Relaxed structures: GaS on MoSTe

In the stack, the two sheets are strained by up to about 3% to share a cell.

The stack (Ga24Mo13S37Te13), relaxed in r2SCAN+rVV10:
87
Lattice="12.2377 0 0 -6.1188 10.5981 0 0 0 25.687" pbc="T T F"
S 7.06 0.272 7.014
S 3.766 1.086 7.014
S 0.471 1.901 7.014
S 9.414 2.717 7.014
S 6.119 3.533 7.015
S 2.824 4.348 7.013
S -0.471 5.164 7.012
S 8.472 5.978 7.014
S 5.177 6.794 7.014
S 1.882 7.609 7.012
S -1.412 8.424 7.012
S -4.707 9.24 7.014
S 4.237 10.055 7.014
Mo 0 0 8.471
Mo 8.942 0.815 8.47
Mo 5.648 1.631 8.471
Mo 2.355 2.446 8.469
Mo -0.94 3.259 8.468
Mo 8.002 4.075 8.471
Mo 4.708 4.893 8.47
Mo 1.413 5.707 8.466
Mo -1.883 6.521 8.468
Mo 7.06 7.337 8.471
Mo 3.765 8.154 8.469
Mo 0.469 8.968 8.468
Mo -2.825 9.783 8.47
Te 7.057 0.272 10.346
Te 3.767 1.088 10.347
Te 0.475 1.903 10.344
Te 9.415 2.715 10.346
Te 6.12 3.533 10.348
Te 2.827 4.352 10.341
Te -0.468 5.161 10.337
Te 8.473 5.974 10.345
Te 5.176 6.796 10.345
Te 1.879 7.611 10.339
Te -1.415 8.421 10.342
Te -4.707 9.238 10.347
Te 4.234 10.056 10.346
S 2.347 0.17 14.076
S 8.468 0.17 14.077
S -0.712 1.938 14.078
S 5.41 1.936 14.074
S 2.348 3.699 14.081
S 8.467 3.705 14.075
S -0.713 5.471 14.086
S 5.407 5.466 14.077
S -3.768 7.239 14.077
S 2.353 7.233 14.083
S -0.706 9.004 14.08
S 5.41 9 14.075
Ga 0.307 0.169 15.176
Ga 6.427 0.171 15.177
Ga 3.372 1.933 15.174
Ga 9.489 1.935 15.174
Ga 0.312 3.704 15.177
Ga 6.431 3.704 15.175
Ga -2.754 5.469 15.178
Ga 3.367 5.467 15.178
Ga 0.312 7.234 15.176
Ga 6.43 7.234 15.173
Ga -2.747 9.005 15.175
Ga 3.373 9.005 15.175
Ga 0.306 0.169 17.607
Ga 6.425 0.17 17.607
Ga 3.371 1.935 17.605
Ga 9.489 1.935 17.605
Ga 0.312 3.705 17.606
Ga 6.431 3.705 17.606
Ga -2.754 5.468 17.607
Ga 3.365 5.468 17.607
Ga 0.311 7.234 17.605
Ga 6.43 7.233 17.605
Ga -2.747 9.004 17.606
Ga 3.372 9.004 17.606
S 2.348 0.171 18.697
S 8.468 0.171 18.697
S -0.71 1.937 18.697
S 5.409 1.937 18.697
S 2.35 3.702 18.698
S 8.469 3.702 18.698
S -0.711 5.47 18.697
S 5.408 5.47 18.697
S -3.769 7.237 18.697
S 2.35 7.236 18.697
S -0.709 9.002 18.698
S 5.41 9.001 18.697
